Relaxed structures: ScZn2SbO6

In ScZn2SbO6, a fraction x of the O atoms was replaced by S. Every composition used one cell of 10 atoms with 6 of these sites, and the atoms and the lattice relaxed.

ScZn2SbO6 (R3), relaxed in r2SCAN+rVV10:
{"group": "R3", "cell": {"a": 5.22, "c": 13.985}, "sites": [["O", "9b", 0.0327, 0.3401, 0.7842], ["O", "9b", 0.0412, 0.6774, 0.2886], ["Sb", "3a", 0, 0, 0.7123], ["Sc", "3a", 0, 0, 0.217], ["Zn", "3a", 0, 0, 0.4946], ["Zn", "3a", 0, 0, 0.9996]]}

ScZn2SbSO5 (P1), relaxed in PBEsol:
10
Lattice="-4.7116 -1.547 2.5729 -4.9085 3.1938 -0.2937 -4.9455 -1.4023 -2.9072" pbc="T T T"
O -8.02 0.203 -2.42
O -5.464 1.57 -1.095
O -5.658 -1.177 -0.915
Zn -7.525 -0.258 -0.59
Zn -9.652 -2.81 -0.309
Sc -11.299 0.161 -0.242
Sb -4.314 0.201 -0.222
S -7.877 1.677 0.54
O -8.026 -1.698 0.635
O -5.3 0.248 1.546

ScZn2SbSO5 (P1), relaxed in r2SCAN+rVV10:
10
Lattice="-4.7034 -1.5417 2.5772 -4.9058 3.2049 -0.2916 -4.93 -1.3882 -2.8937" pbc="T T T"
O -8.001 0.215 -2.406
O -5.452 1.571 -1.084
O -5.638 -1.158 -0.901
Zn -7.505 -0.244 -0.574
Zn -9.645 -2.792 -0.29
Sc -11.281 0.187 -0.234
Sb -4.305 0.213 -0.218
S -7.877 1.697 0.536
O -8.009 -1.676 0.66
O -5.283 0.255 1.544

ScZn2SbS3O3 (P1), relaxed in PBEsol:
10
Lattice="-5.1611 -1.0803 2.7425 -5.8282 3.8267 -0.2297 -5.3908 -1.0361 -3.1229" pbc="T T T"
Zn -5.425 -0.757 -2.932
O -8.964 0.96 -2.579
S -6.564 2.062 -0.961
O -5.91 -1.012 -0.92
Sc -12.62 1.043 -0.779
Zn -8.697 1.039 -0.679
Sb -4.836 0.526 -0.052
S -8.625 -0.807 0.631
S -9.258 2.672 0.777
O -5.876 0.691 1.712

ScZn2SbS3O3 (P1), relaxed in r2SCAN+rVV10:
10
Lattice="-5.1509 -1.079 2.7578 -5.8253 3.8324 -0.2434 -5.3802 -1.015 -3.1328" pbc="T T T"
Zn -5.406 -0.742 -2.945
O -8.988 0.986 -2.589
S -6.54 2.051 -0.985
O -5.879 -1.006 -0.916
Sc -12.615 1.059 -0.775
Zn -8.706 1.055 -0.69
Sb -4.839 0.525 -0.047
S -8.606 -0.769 0.658
S -9.221 2.715 0.749
O -5.861 0.688 1.712

ScZn2SbS5O (P1), relaxed in PBEsol:
10
Lattice="-5.8235 -1.8102 3.3401 -5.6323 3.5788 0.3193 -5.466 -1.8091 -2.7008" pbc="T T T"
S -9.102 0.16 -1.544
S -6.468 -1.721 -0.788
O -6.083 1.598 -0.703
Sb -5.023 0.064 0.196
Zn -8.715 -0.009 0.71
Sc -13.018 0.036 1.053
S -9.442 -2.015 1.5
S -9.419 1.877 1.808
S -6.709 -0.008 2.083
Zn -11.222 1.609 3.523

ScZn2SbS5O (P1), relaxed in r2SCAN+rVV10:
10
Lattice="-5.8646 -1.8024 3.3674 -5.6671 3.5974 0.3493 -5.4802 -1.8117 -2.6857" pbc="T T T"
S -9.146 0.141 -1.5
S -6.471 -1.724 -0.778
O -6.11 1.594 -0.689
Sb -5.066 0.078 0.207
Zn -8.786 0.019 0.763
Sc -13.105 0.048 1.091
S -9.467 -1.986 1.596
S -9.511 1.902 1.842
S -6.729 0.02 2.098
Zn -11.277 1.629 3.58

ScZn2SbS6 (R3), relaxed in PBEsol:
{"group": "R3", "cell": {"a": 6.314, "c": 17.017}, "sites": [["S", "9b", 0.0298, 0.358, 0.5513], ["S", "9b", 0.0351, 0.6808, 0.0522], ["Sb", "3a", 0, 0, 0.2881], ["Sc", "3a", 0, 0, 0.7834], ["Zn", "3a", 0, 0, 0.4891], ["Zn", "3a", 0, 0, 0.9869]]}

ScZn2SbS6 (R3), relaxed in r2SCAN+rVV10:
{"group": "R3", "cell": {"a": 6.332, "c": 17.118}, "sites": [["S", "9b", 0.0241, 0.3563, 0.5512], ["S", "9b", 0.0335, 0.6788, 0.051], ["Sb", "3a", 0, 0, 0.2889], ["Sc", "3a", 0, 0, 0.7842], ["Zn", "3a", 0, 0, 0.491], ["Zn", "3a", 0, 0, 0.9873]]}
